Relaxed structures: InAs0.9375Sb0.0625/GaAs0.0625Sb0.9375 on InAs(001)

Each layer is strained to the substrate's lattice, and an alloy is one quasirandom cell.

A superlattice of the two layers (As25Ga24In24Sb23), relaxed in r2SCAN:
96
Lattice="8.6069 0 0 0 8.6069 0 0 0 36.6722" pbc="T T T"
In 4.303 0 0.805
In 0.025 4.307 0.759
In 4.279 4.302 0.763
In -0.001 8.603 0.801
As 2.152 4.308 2.319
As 6.454 4.308 2.272
As 2.152 8.602 2.327
As 6.454 8.602 2.323
In 2.161 2.153 3.841
In 6.446 2.163 3.826
In 6.453 6.444 3.843
In 2.153 6.454 3.858
As 8.603 2.156 5.333
As 4.307 2.156 5.375
As 4.307 6.452 5.384
As 8.603 6.452 5.378
In 4.305 0.002 6.911
In 8.605 0.024 6.876
In -0.001 4.28 6.881
In 4.304 4.302 6.916
As 2.134 0.024 8.423
As 6.473 0.024 8.422
As 2.134 4.28 8.424
As 6.472 4.28 8.423
In 2.063 6.454 9.91
In 6.544 6.455 9.904
In 2.148 2.154 10
In 6.459 2.152 9.995
As 4.307 2.156 11.534
As 8.603 2.155 11.533
Sb 4.308 6.452 11.533
As 8.603 6.452 11.531
In 8.605 0.004 13.062
In 8.596 4.3 13.077
In 4.305 0.089 13.153
In 4.315 4.215 13.167
As 2.128 0.018 14.626
As 6.479 0.018 14.635
As 2.128 4.285 14.63
As 6.479 4.285 14.681
In 2.151 6.456 16.131
In 6.479 2.127 16.209
In 2.126 2.151 16.168
In 6.457 6.479 16.173
As 0.021 2.134 17.747
As 4.281 2.133 17.699
As 0.023 6.473 17.7
As 4.281 6.473 17.694
Ga 0.009 4.313 18.994
Ga 4.295 4.304 18.975
Ga 4.212 -0.001 19.059
Ga 0.093 8.597 19.076
Sb 2.157 4.307 20.508
Sb 6.451 4.308 20.501
As 2.156 8.603 20.501
Sb 6.452 8.603 20.507
Ga 2.154 2.055 21.939
Ga 2.157 6.552 21.946
Ga 6.454 2.149 22.019
Ga 6.451 6.458 22.027
Sb 0.017 2.135 23.515
Sb 4.287 2.135 23.519
Sb 0.017 6.473 23.518
Sb 4.287 6.473 23.526
Ga 0.014 4.303 25.041
Ga 4.29 4.302 25.045
Ga 0.001 0.001 25.066
Ga 4.303 0.002 25.07
Sb 2.151 0.001 26.595
Sb 6.457 0.001 26.592
Sb 2.151 4.303 26.588
Sb 6.456 4.303 26.592
Ga 6.456 2.136 28.141
Ga 2.151 2.155 28.119
Ga 2.151 6.453 28.118
Ga 6.456 6.472 28.14
Sb 0.016 2.138 29.667
Sb 4.287 2.137 29.664
Sb 0.017 6.47 29.664
Sb 4.287 6.469 29.663
Ga 4.207 0 31.237
Ga 0.001 4.305 31.167
Ga 4.303 4.303 31.165
Ga 0.097 8.606 31.239
Sb 6.454 -0.001 32.681
Sb 2.153 4.304 32.684
Sb 6.454 4.305 32.692
As 2.152 8.605 32.677
Ga 2.151 2.051 34.122
Ga 2.159 6.554 34.129
Ga 6.455 2.143 34.213
Ga 6.446 6.465 34.218
Sb 0.023 2.129 35.693
Sb 4.28 2.128 35.69
Sb 0.021 6.477 35.686
Sb 4.28 6.476 35.7
